Relaxed structures: Os(0001) on LaScO3(100) (orthorhombic perovskite structure)

The metal film is strained to fit the substrate, and the learned potential PET-MAD placed it. DFT then relaxed the substrate's upper half and the film's two nearest planes, with the rest of the film rigid.

The strained film alone (56 Os atoms), relaxed in r2SCAN+rVV10:
56
Lattice="0 5.6646 0 -16.1427 0 0 0 0 30.0026" pbc="T T F"
Os -6.628 0.129 18.035
Os -15.847 0.945 18.039
Os -11.253 3.402 18.029
Os -4.284 4.106 18.048
Os -11.176 0.415 18.058
Os -4.227 1.154 18.065
Os -8.888 1.649 18.053
Os -13.441 1.966 18.07
Os -1.985 2.481 18.05
Os -6.565 2.842 18.058
Os -15.78 3.626 18.059
Os -8.822 4.364 18.068
Os -13.505 4.895 18.05
Os -1.938 5.251 18.063
Os -8.139 0.196 20.127
Os -12.726 0.566 20.134
Os -1.226 1.027 20.133
Os -5.818 1.401 20.13
Os -10.461 1.857 20.133
Os -15.038 2.206 20.128
Os -3.533 2.634 20.128
Os -8.112 2.984 20.134
Os -12.752 3.443 20.13
Os -1.202 3.819 20.13
Os -5.844 4.277 20.132
Os -10.428 4.639 20.128
Os -15.071 5.086 20.128
Os -3.504 5.423 20.131
Os -6.58 0.037 22.273
Os -11.192 0.442 22.273
Os -15.804 0.847 22.273
Os -4.274 1.251 22.273
Os -8.886 1.656 22.273
Os -13.498 2.061 22.273
Os -1.968 2.465 22.273
Os -6.58 2.87 22.273
Os -11.192 3.274 22.273
Os -15.804 3.679 22.273
Os -4.274 4.084 22.273
Os -8.886 4.488 22.273
Os -13.498 4.893 22.273
Os -1.968 5.297 22.273
Os -8.117 0.172 24.429
Os -12.729 0.577 24.429
Os -1.199 0.982 24.429
Os -5.811 1.386 24.429
Os -10.423 1.791 24.429
Os -15.036 2.196 24.429
Os -3.505 2.6 24.429
Os -8.117 3.005 24.429
Os -12.729 3.409 24.429
Os -1.199 3.814 24.429
Os -5.811 4.218 24.429
Os -10.423 4.623 24.429
Os -15.036 5.028 24.429
Os -3.505 5.432 24.429

The substrate's slab alone (16 La, 48 O and 16 Sc atoms), relaxed in r2SCAN+rVV10:
80
Lattice="0 5.6646 0 -16.1427 0 0 0 0 30.0026" pbc="T T F"
O -16.024 0.891 5.5
O -12.227 0.891 5.501
O -7.952 0.891 5.5
O -4.155 0.891 5.501
O -14.126 3.338 6.114
O -6.054 3.338 6.114
La -10.09 0.109 6.211
La -2.018 0.109 6.211
Sc -16.042 2.668 6.434
Sc -12.209 2.668 6.433
Sc -7.97 2.668 6.434
Sc -4.138 2.668 6.433
O -10.089 2.457 6.499
O -2.018 2.457 6.499
La -14.126 5.635 6.536
La -6.055 5.635 6.536
O -11.725 4.466 7.526
O -8.454 4.466 7.526
O -3.653 4.466 7.526
O -0.382 4.466 7.526
O -15.73 1.718 8.153
O -12.518 1.719 8.154
O -7.659 1.718 8.153
O -4.447 1.719 8.154
La -10.09 2.933 8.971
La -2.019 2.933 8.971
O -14.125 5.099 9.076
O -6.054 5.099 9.076
Sc -16.12 5.636 9.234
Sc -12.13 5.636 9.233
Sc -8.049 5.636 9.234
Sc -4.059 5.636 9.233
O -10.089 0.529 9.326
O -2.018 0.529 9.326
La -14.125 2.774 9.602
La -6.054 2.774 9.602
O -11.69 3.99 10.446
O -8.489 3.99 10.446
O -3.618 3.99 10.446
O -0.418 3.99 10.446
O -15.725 1.158 10.974
O -12.525 1.158 10.974
O -7.654 1.158 10.974
O -4.453 1.158 10.974
La -10.09 5.606 11.819
La -2.019 5.606 11.819
O -14.126 3.361 12.096
O -6.054 3.361 12.096
Sc -12.085 2.803 12.186
Sc -8.095 2.803 12.186
Sc -4.013 2.803 12.186
Sc -0.024 2.803 12.186
O -10.09 2.267 12.344
O -2.019 2.267 12.344
La -14.125 0.102 12.449
La -6.053 0.102 12.449
O -8.485 4.549 13.267
O -0.414 4.549 13.267
O -11.697 4.551 13.266
O -3.626 4.551 13.266
O -15.762 1.632 13.892
O -12.49 1.633 13.892
O -7.69 1.632 13.892
O -4.419 1.633 13.892
La -10.089 2.802 14.883
La -2.017 2.802 14.883
O -14.126 5.29 14.921
O -6.054 5.29 14.921
Sc -12.006 5.5 14.987
Sc -8.174 5.5 14.986
Sc -3.935 5.5 14.987
Sc -0.102 5.5 14.986
La -14.125 2.941 15.206
La -6.054 2.941 15.206
O -10.09 0.505 15.306
O -2.018 0.505 15.306
O -11.988 3.723 15.918
O -8.191 3.723 15.918
O -3.917 3.723 15.918
O -0.119 3.723 15.918

The strained film alone (56 Os atoms), relaxed in r2SCAN+rVV10:
56
Lattice="0 5.6646 0 -16.1427 0 0 0 0 30.0026" pbc="T T F"
Os -1.802 0.36 18.118
Os -6.415 0.765 18.118
Os -11.027 1.169 18.118
Os -15.639 1.574 18.118
Os -4.109 1.979 18.118
Os -8.721 2.383 18.118
Os -13.333 2.788 18.118
Os -1.802 3.192 18.118
Os -6.415 3.597 18.118
Os -11.027 4.002 18.118
Os -15.639 4.406 18.118
Os -4.109 4.811 18.118
Os -8.721 5.215 18.118
Os -13.333 5.62 18.118
Os -14.893 0.129 20.193
Os -3.363 0.533 20.193
Os -7.975 0.938 20.193
Os -12.587 1.343 20.193
Os -1.057 1.747 20.193
Os -5.669 2.152 20.193
Os -10.281 2.556 20.193
Os -14.893 2.961 20.193
Os -3.363 3.365 20.193
Os -7.975 3.77 20.193
Os -12.587 4.175 20.193
Os -1.057 4.579 20.193
Os -5.669 4.984 20.193
Os -10.281 5.389 20.193
Os -1.804 0.367 22.334
Os -6.417 0.772 22.334
Os -11.029 1.176 22.334
Os -15.641 1.581 22.334
Os -4.11 1.985 22.334
Os -8.723 2.39 22.334
Os -13.335 2.795 22.334
Os -1.804 3.199 22.334
Os -6.417 3.604 22.334
Os -11.029 4.008 22.334
Os -15.641 4.413 22.334
Os -4.11 4.818 22.334
Os -8.723 5.222 22.334
Os -13.335 5.627 22.334
Os -14.872 0.097 24.489
Os -3.342 0.502 24.489
Os -7.954 0.906 24.489
Os -12.566 1.311 24.489
Os -1.036 1.716 24.489
Os -5.648 2.12 24.489
Os -10.26 2.525 24.489
Os -14.872 2.93 24.489
Os -3.342 3.334 24.489
Os -7.954 3.739 24.489
Os -12.566 4.143 24.489
Os -1.036 4.548 24.489
Os -5.648 4.953 24.489
Os -10.26 5.357 24.489
